Relaxed crystal structures

TaMnCu6 (Fm-3m), relaxed in r2SCAN:
{"group": "Fm-3m", "cell": {"a": 7.478}, "sites": [["Mn", "4a", 0, 0, 0], ["Ta", "4b", 0.5, 0.5, 0.5], ["Cu", "24d", 0, 0.25, 0.25]]}

TaMn4Cu27 (R3m), relaxed in r2SCAN:
{"group": "R3m", "cell": {"a": 5.145, "c": 100.465}, "sites": [["Cu", "3a", 0, 0, 0], ["Cu", "9b", 0.5, 0.5, 0], ["Ta", "3a", 0, 0, 0.689], ["Cu", "9b", 0.4976, 0.5024, 0.6875], ["Cu", "3a", 0, 0, 0.3748], ["Cu", "9b", 0.504, 0.496, 0.3763], ["Cu", "3a", 0, 0, 0.0635], ["Cu", "9b", 0.4984, 0.5016, 0.0628], ["Cu", "3a", 0, 0, 0.7498], ["Cu", "9b", 0.501, 0.499, 0.75], ["Cu", "3a", 0, 0, 0.437], ["Cu", "9b", 0.5001, 0.4999, 0.4369], ["Cu", "3a", 0, 0, 0.1239], ["Cu", "9b", 0.5001, 0.4999, 0.1239], ["Cu", "3a", 0, 0, 0.811], ["Cu", "9b", 0.5003, 0.4997, 0.811], ["Mn", "3a", 0, 0, 0.4991], ["Mn", "9b", 0.5, 0.5, 0.4991], ["Mn", "3a", 0, 0, 0.1878], ["Mn", "9b", 0.4999, 0.5001, 0.1879], ["Cu", "3a", 0, 0, 0.876], ["Cu", "9b", 0.4999, 0.5001, 0.876], ["Cu", "3a", 0, 0, 0.563], ["Cu", "9b", 0.4999, 0.5001, 0.5631], ["Cu", "3a", 0, 0, 0.2502], ["Cu", "9b", 0.499, 0.501, 0.25], ["Cu", "3a", 0, 0, 0.9365], ["Cu", "9b", 0.5016, 0.4984, 0.9372], ["Cu", "3a", 0, 0, 0.6252], ["Cu", "9b", 0.496, 0.504, 0.6237], ["Ta", "3a", 0, 0, 0.311], ["Cu", "9b", 0.5024, 0.4976, 0.3125]]}
